Relaxed structures from a DFT study of Al on B's site at the coherent twin boundary on (111) in BN (F-43m)

They can include metastable forms and reference structures, such as a clean host or a free molecule. Learned potentials proposed many of the starting structures, and made any amorphous part.

A guest at one site (AlB191N192), relaxed in r2SCAN:
384
Lattice="7.6573 -4.4209 0 0 8.8419 0 0 0 33.382" pbc="T T T"
N 3.823 -2.207 1.525
N 6.38 -2.211 1.529
N 0 0 1.533
N 2.553 0.001 1.529
N 5.105 0 1.532
N 1.278 2.21 1.529
N 3.835 2.214 1.525
N 6.382 2.209 1.529
N 0 4.414 1.525
N 2.553 4.421 1.532
N 5.105 4.422 1.529
N 1.276 6.63 1.529
B 5.096 -2.942 2.042
B 2.562 1.479 2.042
B 0 5.883 2.042
B 1.277 -0.737 2.052
B 3.827 -0.735 2.051
B 6.381 -0.74 2.051
B 0 1.474 2.052
B 5.108 1.474 2.051
B 1.277 3.681 2.051
B 3.831 3.686 2.051
B 6.381 3.684 2.052
B 2.55 5.895 2.051
N 5.085 -2.936 3.591
N 1.279 -0.738 3.618
N 3.826 -0.732 3.616
N 6.379 -0.742 3.616
N 0 1.476 3.618
N 2.573 1.485 3.591
N 5.111 1.474 3.616
N 1.279 3.679 3.616
N 3.832 3.689 3.616
N 6.379 3.683 3.618
N 0 5.871 3.591
N 2.547 5.895 3.616
B 6.346 -3.664 4.116
B 2.551 -1.473 4.14
B 5.095 -1.468 4.135
B 3.839 0.742 4.135
B 6.381 0.725 4.135
B 1.312 0.757 4.116
B 0 2.945 4.14
B 5.107 2.948 4.14
B 2.562 2.953 4.135
B 1.277 5.146 4.135
B 3.819 5.163 4.135
B 0 7.327 4.116
N 6.232 -3.598 5.646
N 1.426 0.823 5.646
N 0 7.196 5.646
N 2.548 -1.471 5.706
N 5.083 -1.452 5.708
N 3.859 0.745 5.708
N 6.373 0.707 5.708
N 0 2.942 5.706
N 5.11 2.95 5.706
N 2.575 2.969 5.708
N 1.285 5.128 5.708
N 3.799 5.165 5.708
B 3.818 -2.204 6.232
B 6.345 -2.184 6.221
Al 0 0 6.235
B 2.594 0.018 6.221
B 5.105 0 6.23
B 1.313 2.237 6.221
B 3.84 2.217 6.232
B 6.377 2.165 6.221
B 0 4.408 6.232
B 2.553 4.421 6.23
B 5.064 4.439 6.221
B 1.281 6.586 6.221
N 3.826 -2.209 7.801
N 6.377 -2.211 7.803
N 2.554 0.004 7.803
N 5.105 0 7.802
N 1.28 2.21 7.803
N 3.832 2.212 7.801
N 6.384 2.207 7.803
N 0 4.417 7.801
N 2.553 4.421 7.802
N 5.104 4.425 7.803
N 1.274 6.628 7.803
N 0 0 7.983
B 5.102 -2.946 8.331
B 3.83 -0.735 8.329
B 6.38 -0.737 8.329
B 2.556 1.475 8.331
B 5.106 1.472 8.329
B 1.278 3.684 8.329
B 3.828 3.685 8.329
B 0 5.891 8.331
B 2.552 5.893 8.329
B 1.285 -0.742 8.376
B 0 1.483 8.376
B 6.373 3.679 8.376
N 5.106 -2.948 9.911
N 1.291 -0.745 9.939
N 3.831 -0.737 9.909
N 6.381 -0.735 9.909
N 0 1.49 9.939
N 2.552 1.473 9.911
N 5.104 1.472 9.909
N 1.277 3.686 9.909
N 3.827 3.684 9.909
N 6.367 3.676 9.939
N 0 5.895 9.911
N 2.554 5.893 9.909
B 3.83 -2.211 10.432
B 6.379 -2.205 10.443
B 2.559 -0.001 10.443
B 5.105 0 10.432
B 1.279 2.216 10.443
B 3.828 2.21 10.432
B 6.377 2.206 10.443
B 0 4.422 10.432
B 2.553 4.421 10.432
B 5.099 4.42 10.443
B 1.28 6.627 10.443
B 0 0 10.451
N 3.828 -2.21 11.996
N 6.378 -2.208 12.002
N 0 0 12.004
N 2.556 0.001 12.002
N 5.105 0 11.996
N 1.28 2.213 12.002
N 3.83 2.211 11.996
N 6.381 2.207 12.002
N 0 4.42 11.996
N 2.553 4.421 11.996
N 5.102 4.422 12.002
N 1.277 6.628 12.002
B 6.379 -3.683 12.521
B 2.554 -1.474 12.519
B 5.104 -1.473 12.519
B 1.279 0.738 12.521
B 3.831 0.738 12.519
B 6.381 0.735 12.519
B 0 2.948 12.519
B 2.554 2.948 12.519
B 5.104 2.947 12.519
B 1.277 5.156 12.519
B 3.827 5.158 12.519
B 0 7.366 12.521
N 6.381 -3.684 14.081
N 2.553 -1.474 14.081
N 5.104 -1.473 14.081
N 1.277 0.737 14.081
N 3.83 0.737 14.081
N 6.381 0.736 14.081
N 0 2.947 14.081
N 2.554 2.948 14.081
N 5.105 2.947 14.081
N 1.276 5.156 14.081
N 3.828 5.158 14.081
N 0 7.367 14.081
B 5.104 -2.947 14.601
B 1.277 -0.737 14.601
B 3.829 -0.737 14.601
B 6.381 -0.737 14.601
B 0 1.474 14.601
B 2.554 1.474 14.601
B 5.106 1.473 14.601
B 1.277 3.684 14.601
B 3.829 3.684 14.601
B 6.381 3.684 14.601
B 0 5.893 14.601
B 2.552 5.894 14.601
N 5.105 -2.947 16.162
N 1.277 -0.737 16.162
N 3.829 -0.737 16.162
N 6.381 -0.737 16.162
N 0 1.474 16.162
N 2.553 1.474 16.162
N 5.105 1.474 16.162
N 1.277 3.684 16.162
N 3.829 3.684 16.162
N 6.381 3.684 16.162
N 0 5.894 16.162
N 2.553 5.894 16.162
B 3.829 -2.21 16.682
B 6.381 -2.211 16.682
B 0 0 16.682
B 2.553 0 16.682
B 5.105 0 16.682
B 1.277 2.21 16.682
B 3.829 2.21 16.682
B 6.381 2.21 16.682
B 0 4.421 16.682
B 2.553 4.421 16.682
B 5.105 4.421 16.682
B 1.276 6.631 16.682
N 3.829 -2.211 18.243
N 6.381 -2.211 18.243
N 0 0 18.243
N 2.553 0 18.243
N 5.105 0 18.243
N 1.277 2.21 18.243
N 3.829 2.21 18.243
N 6.381 2.21 18.243
N 0 4.421 18.243
N 2.553 4.421 18.243
N 5.105 4.421 18.243
N 1.276 6.631 18.243
B 6.381 -3.684 18.763
B 2.553 -1.474 18.763
B 5.105 -1.474 18.763
B 1.277 0.737 18.763
B 3.829 0.737 18.763
B 6.381 0.737 18.763
B 0 2.947 18.763
B 2.553 2.947 18.763
B 5.105 2.947 18.763
B 1.277 5.158 18.763
B 3.829 5.158 18.763
B 0 7.368 18.763
N 6.381 -3.684 20.324
N 2.553 -1.474 20.324
N 5.105 -1.474 20.324
N 1.277 0.737 20.324
N 3.829 0.737 20.324
N 6.381 0.737 20.324
N 0 2.947 20.324
N 2.553 2.947 20.324
N 5.105 2.947 20.324
N 1.277 5.158 20.324
N 3.829 5.158 20.324
N 0 7.368 20.324
B 5.105 -2.947 20.844
B 1.277 -0.737 20.844
B 3.829 -0.737 20.844
B 6.381 -0.737 20.844
B 0 1.474 20.844
B 2.553 1.474 20.844
B 5.105 1.474 20.844
B 1.277 3.684 20.844
B 3.829 3.684 20.844
B 6.381 3.684 20.844
B 0 5.894 20.844
B 2.553 5.894 20.844
N 5.105 -2.947 22.406
N 1.277 -0.737 22.406
N 3.829 -0.737 22.406
N 6.381 -0.737 22.406
N 0 1.474 22.406
N 2.553 1.474 22.406
N 5.105 1.474 22.406
N 1.277 3.684 22.406
N 3.829 3.684 22.406
N 6.381 3.684 22.406
N 0 5.894 22.406
N 2.553 5.894 22.406
B 3.829 -2.211 22.925
B 6.381 -2.211 22.925
B 0 0 22.925
B 2.553 0 22.925
B 5.105 0 22.925
B 1.277 2.21 22.925
B 3.829 2.21 22.925
B 6.381 2.21 22.925
B 0 4.421 22.925
B 2.553 4.421 22.925
B 5.105 4.421 22.925
B 1.277 6.631 22.925
N 3.829 -2.211 24.486
N 6.381 -2.211 24.486
N 0 0 24.486
N 2.553 0 24.486
N 5.105 0 24.486
N 1.277 2.21 24.486
N 3.829 2.21 24.486
N 6.381 2.21 24.486
N 0 4.421 24.486
N 2.553 4.421 24.486
N 5.105 4.421 24.486
N 1.277 6.631 24.486
B 6.381 -3.684 25.01
B 2.553 -1.474 25.011
B 5.105 -1.474 25.011
B 1.277 0.737 25.01
B 3.829 0.737 25.011
B 6.381 0.737 25.011
B 0 2.947 25.011
B 2.553 2.947 25.011
B 5.105 2.947 25.011
B 1.277 5.158 25.011
B 3.829 5.158 25.011
B 0 7.368 25.01
N 6.381 -3.684 26.584
N 2.553 -1.474 26.584
N 5.105 -1.474 26.584
N 1.277 0.737 26.584
N 3.829 0.737 26.584
N 6.381 0.737 26.584
N 0 2.947 26.584
N 2.553 2.947 26.584
N 5.105 2.947 26.584
N 1.277 5.158 26.584
N 3.829 5.158 26.584
N 0 7.368 26.584
B 3.829 -2.211 27.107
B 6.381 -2.211 27.107
B 0 0 27.107
B 2.553 0 27.107
B 5.105 0 27.107
B 1.277 2.21 27.107
B 3.829 2.21 27.107
B 6.381 2.21 27.107
B 0 4.421 27.107
B 2.553 4.421 27.107
B 5.105 4.421 27.107
B 1.277 6.631 27.107
N 3.829 -2.211 28.667
N 6.381 -2.211 28.667
N 0 0 28.667
N 2.553 0 28.667
N 5.105 0 28.667
N 1.277 2.21 28.667
N 3.829 2.21 28.667
N 6.381 2.21 28.667
N 0 4.421 28.667
N 2.553 4.421 28.667
N 5.105 4.421 28.667
N 1.276 6.631 28.667
B 5.105 -2.947 29.187
B 1.276 -0.737 29.187
B 3.829 -0.737 29.187
B 6.381 -0.737 29.187
B 0 1.473 29.187
B 2.553 1.474 29.187
B 5.105 1.473 29.187
B 1.277 3.684 29.187
B 3.829 3.684 29.187
B 6.382 3.684 29.187
B 0 5.894 29.187
B 2.553 5.894 29.187
N 5.105 -2.947 30.749
N 1.276 -0.737 30.748
N 3.829 -0.737 30.749
N 6.381 -0.737 30.749
N 0 1.473 30.748
N 2.553 1.474 30.749
N 5.105 1.474 30.749
N 1.277 3.684 30.749
N 3.829 3.684 30.749
N 6.382 3.684 30.748
N 0 5.894 30.749
N 2.553 5.894 30.749
B 6.382 -3.684 31.269
B 2.552 -1.473 31.268
B 5.105 -1.474 31.269
B 1.276 0.737 31.269
B 3.829 0.737 31.269
B 6.381 0.737 31.269
B 0 2.947 31.268
B 2.553 2.947 31.269
B 5.106 2.947 31.268
B 1.277 5.157 31.269
B 3.829 5.158 31.269
B 0 7.368 31.269
N 6.382 -3.684 32.831
N 2.552 -1.473 32.828
N 5.105 -1.474 32.83
N 1.276 0.737 32.831
N 3.829 0.737 32.83
N 6.381 0.736 32.83
N 0 2.946 32.828
N 2.553 2.947 32.83
N 5.106 2.948 32.828
N 1.277 5.157 32.83
N 3.829 5.158 32.83
N 0 7.368 32.831
B 3.826 -2.209 33.348
B 6.381 -2.211 33.35
B 2.553 0 33.35
B 1.277 2.21 33.35
B 3.832 2.212 33.348
B 6.382 2.21 33.35
B 0 4.418 33.348
B 5.105 4.421 33.35
B 1.276 6.631 33.35
B 0 0 33.351
B 5.105 0 33.351
B 2.553 4.421 33.351

A guest at one site (AlB191N192), relaxed in r2SCAN:
384
Lattice="7.6573 -4.4209 0 0 8.8419 0 0 0 33.382" pbc="T T T"
N 3.828 -2.211 1.538
N 6.381 -2.211 1.538
N 0 0 1.538
N 2.552 0 1.538
N 5.104 0 1.538
N 1.276 2.21 1.538
N 3.828 2.21 1.538
N 6.381 2.21 1.538
N 0 4.421 1.538
N 2.552 4.421 1.538
N 5.104 4.421 1.538
N 1.276 6.631 1.538
B 5.105 -2.947 2.058
B 1.276 -0.737 2.058
B 3.828 -0.737 2.058
B 6.381 -0.737 2.058
B 0 1.473 2.058
B 2.552 1.473 2.058
B 5.104 1.473 2.058
B 1.276 3.684 2.058
B 3.828 3.684 2.058
B 6.381 3.684 2.058
B 0 5.895 2.058
B 2.552 5.895 2.058
N 5.105 -2.948 3.619
N 1.276 -0.737 3.62
N 3.828 -0.737 3.62
N 6.381 -0.737 3.619
N 0 1.473 3.62
N 2.552 1.473 3.62
N 5.104 1.473 3.619
N 1.276 3.684 3.62
N 3.828 3.684 3.619
N 6.381 3.684 3.62
N 0 5.895 3.619
N 2.552 5.895 3.619
B 6.381 -3.684 4.139
B 2.552 -1.474 4.139
B 5.105 -1.474 4.139
B 1.276 0.737 4.14
B 3.828 0.737 4.139
B 6.381 0.737 4.138
B 0 2.947 4.139
B 2.552 2.947 4.139
B 5.104 2.947 4.139
B 1.276 5.158 4.139
B 3.828 5.158 4.138
B 0 7.368 4.139
N 6.38 -3.684 5.701
N 2.552 -1.474 5.701
N 5.105 -1.474 5.7
N 1.276 0.737 5.702
N 3.828 0.737 5.701
N 6.381 0.737 5.697
N 0 2.947 5.701
N 2.552 2.947 5.701
N 5.104 2.947 5.7
N 1.276 5.158 5.7
N 3.828 5.158 5.697
N -0.001 7.368 5.701
B 6.381 -2.211 6.221
B -0.001 0 6.222
B 2.552 0 6.222
B 5.106 0 6.219
B 7.656 0.001 6.219
B 1.276 2.21 6.222
B 3.828 2.21 6.221
B 6.38 2.209 6.219
B 2.553 4.422 6.219
B 5.103 4.421 6.219
B 1.276 6.632 6.221
B 3.829 6.63 6.219
N 6.381 -2.211 7.784
N 2.554 -0.001 7.784
N 5.108 -0.001 7.778
N 7.656 0.003 7.778
N 1.276 2.212 7.784
N 3.827 2.21 7.784
N 6.378 2.208 7.778
N 2.553 4.424 7.778
N 5.101 4.42 7.778
N 7.655 4.42 7.784
N 1.276 6.632 7.784
N 3.83 6.628 7.778
B 7.656 -2.947 8.309
B 3.838 -0.743 8.299
B 6.383 -0.737 8.306
B 2.552 1.474 8.309
B 5.103 1.471 8.306
B 7.655 1.476 8.306
B 1.276 3.695 8.299
B 3.825 3.684 8.306
B 6.371 3.678 8.299
B 2.553 5.897 8.306
B 5.106 5.892 8.306
B 1.276 8.104 8.309
N 7.655 -2.946 9.887
N 3.849 -0.749 9.861
N 6.387 -0.737 9.884
N 2.554 1.475 9.887
N 5.102 1.468 9.884
N 7.653 1.479 9.884
N 1.276 3.708 9.861
N 3.822 3.684 9.884
N 6.36 3.672 9.861
N 2.555 5.9 9.884
N 5.107 5.889 9.884
N 1.276 8.103 9.887
B 6.383 -2.212 10.411
B 2.588 -0.021 10.389
B 5.115 -0.006 10.407
B 7.656 0.012 10.407
B 3.826 2.209 10.411
B 6.371 2.204 10.407
B 1.276 2.251 10.389
B 2.552 4.433 10.407
B 5.094 4.415 10.407
B 7.621 4.4 10.389
B 1.276 6.634 10.411
B 3.838 6.625 10.407
N 2.701 -0.086 11.918
N 1.276 2.382 11.918
N 7.508 4.335 11.918
N 6.385 -2.213 11.976
N 5.134 -0.008 11.978
N 7.648 0.03 11.978
N 3.823 2.208 11.976
N 6.359 2.188 11.978
N 5.074 4.413 11.978
N 2.56 4.451 11.978
N 1.276 6.637 11.976
N 3.85 6.609 11.978
B 5.115 -1.48 12.502
B 7.652 -1.429 12.492
Al 1.276 0.737 12.509
B 3.87 0.718 12.492
B 6.381 0.737 12.501
B 5.093 2.941 12.502
B 7.62 2.92 12.492
B 2.557 2.992 12.492
B 6.339 5.139 12.492
B 1.276 5.17 12.502
B 3.828 5.158 12.501
B 2.588 7.341 12.492
N 2.556 -1.474 14.074
N 5.107 -1.476 14.071
N 3.83 0.733 14.074
N 6.381 0.737 14.073
N 5.101 2.945 14.071
N 7.653 2.947 14.074
N 0.001 2.95 14.074
N 2.55 2.95 14.074
N 1.276 5.161 14.071
N 3.828 5.158 14.073
N 6.379 5.154 14.074
N 1.276 0.737 14.259
B 7.648 -2.942 14.644
B 3.831 -0.739 14.596
B 6.381 -0.736 14.596
B 2.561 1.479 14.644
B 5.105 1.473 14.596
B 7.656 1.473 14.596
B 1.276 3.687 14.596
B 3.828 3.685 14.596
B 6.378 3.682 14.596
B 2.553 5.894 14.596
B 5.104 5.894 14.596
B 1.276 8.094 14.644
N 5.103 -2.946 16.163
N 7.641 -2.938 16.193
N 3.829 -0.737 16.163
N 6.379 -0.736 16.163
N 2.568 1.483 16.193
N 5.106 1.475 16.163
N 1.276 3.684 16.163
N 3.83 3.685 16.163
N 6.38 3.684 16.163
N 0 5.892 16.163
N 2.552 5.892 16.163
N 1.276 8.086 16.193
B 6.373 -2.207 16.697
B 2.556 -0.002 16.697
B 5.105 0.001 16.684
B 7.656 -0.001 16.684
B 1.276 2.215 16.697
B 3.835 2.214 16.697
B 6.381 2.209 16.684
B 2.553 4.42 16.684
B 5.104 4.422 16.684
B 7.653 4.418 16.697
B 1.276 6.623 16.697
B 3.827 6.63 16.684
N 5.104 0.001 18.248
N 7.656 -0.001 18.248
N 6.381 2.21 18.248
N 2.552 4.42 18.248
N 5.105 4.422 18.248
N 3.827 6.631 18.248
N 6.375 -2.208 18.256
N 2.554 -0.001 18.255
N 1.276 2.212 18.255
N 3.833 2.213 18.256
N 7.655 4.42 18.255
N 1.276 6.625 18.256
B 6.379 -3.683 18.772
B 5.102 -1.472 18.772
B 7.655 -1.473 18.772
B 1.276 0.737 18.773
B 3.83 0.738 18.772
B 6.381 0.737 18.768
B 2.554 2.948 18.772
B 5.107 2.948 18.772
B 1.276 5.155 18.772
B 3.828 5.158 18.768
B -0.001 7.366 18.772
B 2.552 7.366 18.772
N 6.38 -3.684 20.333
N 5.103 -1.473 20.333
N 7.656 -1.473 20.333
N 1.276 0.737 20.333
N 3.829 0.737 20.333
N 6.381 0.737 20.331
N 2.553 2.948 20.333
N 5.106 2.948 20.333
N 1.276 5.156 20.333
N 3.828 5.158 20.331
N -0.001 7.367 20.333
N 2.552 7.367 20.333
B 5.104 -2.947 20.853
B 7.656 -2.947 20.853
B 1.276 -0.737 20.853
B 3.828 -0.737 20.854
B 6.38 -0.737 20.853
B 2.552 1.474 20.853
B 5.105 1.474 20.853
B 1.276 3.684 20.854
B 3.829 3.684 20.853
B 6.381 3.684 20.854
B -0.001 5.894 20.853
B 2.552 5.894 20.853
N 5.104 -2.947 22.414
N 1.276 -0.737 22.414
N 3.828 -0.737 22.415
N 6.38 -0.737 22.414
N -0.001 1.474 22.414
N 2.552 1.474 22.414
N 5.105 1.474 22.414
N 1.276 3.684 22.415
N 3.828 3.684 22.414
N 6.381 3.684 22.415
N -0.001 5.894 22.414
N 2.552 5.894 22.414
B 3.828 -2.211 22.934
B 6.38 -2.21 22.934
B 0 0 22.934
B 2.552 0 22.934
B 5.104 0 22.934
B 1.276 2.21 22.934
B 3.828 2.211 22.934
B 6.381 2.21 22.934
B -0.001 4.421 22.934
B 2.552 4.421 22.934
B 5.104 4.421 22.934
B 1.276 6.631 22.934
N 3.828 -2.211 24.495
N 6.38 -2.21 24.495
N 0 0 24.495
N 2.552 0 24.495
N 5.104 0 24.495
N 1.276 2.21 24.495
N 3.828 2.21 24.495
N 6.381 2.21 24.495
N -0.001 4.421 24.495
N 2.552 4.421 24.495
N 5.104 4.421 24.495
N 1.276 6.631 24.495
B 6.381 -3.684 25.019
B 2.552 -1.474 25.019
B 5.104 -1.474 25.019
B 1.276 0.737 25.019
B 3.828 0.737 25.019
B 6.381 0.737 25.019
B -0.001 2.947 25.019
B 2.552 2.947 25.019
B 5.104 2.947 25.019
B 1.276 5.158 25.019
B 3.828 5.158 25.019
B 0 7.368 25.019
N 6.381 -3.684 26.593
N 2.552 -1.474 26.593
N 5.104 -1.474 26.593
N 1.276 0.737 26.593
N 3.828 0.737 26.593
N 6.381 0.737 26.593
N -0.001 2.947 26.593
N 2.552 2.947 26.593
N 5.104 2.947 26.593
N 1.276 5.158 26.593
N 3.828 5.158 26.593
N 0 7.368 26.593
B 3.828 -2.211 27.116
B 6.381 -2.211 27.116
B -0.001 0 27.116
B 2.552 0 27.116
B 5.104 0 27.116
B 1.276 2.21 27.116
B 3.828 2.21 27.116
B 6.381 2.21 27.116
B -0.001 4.421 27.116
B 2.552 4.421 27.116
B 5.104 4.421 27.116
B 1.276 6.631 27.116
N 3.828 -2.211 28.676
N 6.381 -2.211 28.676
N -0.001 0 28.676
N 2.552 0 28.676
N 5.104 0 28.676
N 1.276 2.21 28.676
N 3.828 2.21 28.676
N 6.381 2.21 28.676
N -0.001 4.421 28.676
N 2.552 4.421 28.676
N 5.104 4.421 28.676
N 1.276 6.631 28.676
B 5.104 -2.947 29.196
B 1.276 -0.737 29.196
B 3.828 -0.737 29.196
B 6.381 -0.737 29.196
B -0.001 1.474 29.196
B 2.552 1.474 29.196
B 5.104 1.474 29.196
B 1.276 3.684 29.196
B 3.828 3.684 29.196
B 6.381 3.684 29.196
B -0.001 5.895 29.196
B 2.552 5.895 29.196
N 5.104 -2.947 30.757
N 1.276 -0.737 30.757
N 3.828 -0.737 30.757
N 6.381 -0.737 30.757
N 0 1.474 30.757
N 2.552 1.474 30.757
N 5.104 1.474 30.757
N 1.276 3.684 30.757
N 3.828 3.684 30.757
N 6.381 3.684 30.757
N -0.001 5.895 30.757
N 2.552 5.895 30.757
B 6.381 -3.684 31.277
B 2.552 -1.474 31.277
B 5.104 -1.474 31.277
B 1.276 0.737 31.277
B 3.828 0.737 31.277
B 6.381 0.737 31.277
B 0 2.947 31.277
B 2.552 2.947 31.277
B 5.104 2.947 31.277
B 1.276 5.158 31.277
B 3.828 5.158 31.277
B -0.001 7.368 31.277
N 6.381 -3.684 32.839
N 2.552 -1.474 32.839
N 5.104 -1.474 32.839
N 1.276 0.737 32.839
N 3.828 0.737 32.839
N 6.381 0.737 32.839
N 0 2.947 32.839
N 2.552 2.947 32.839
N 5.104 2.947 32.839
N 1.276 5.158 32.839
N 3.828 5.158 32.839
N -0.001 7.368 32.839
B 3.828 -2.211 33.359
B 6.381 -2.211 33.359
B -0.001 0 33.359
B 2.552 0 33.359
B 5.104 0 33.359
B 1.276 2.21 33.359
B 3.828 2.21 33.359
B 6.381 2.21 33.359
B 0 4.421 33.359
B 2.552 4.421 33.359
B 5.104 4.421 33.359
B 1.276 6.631 33.359
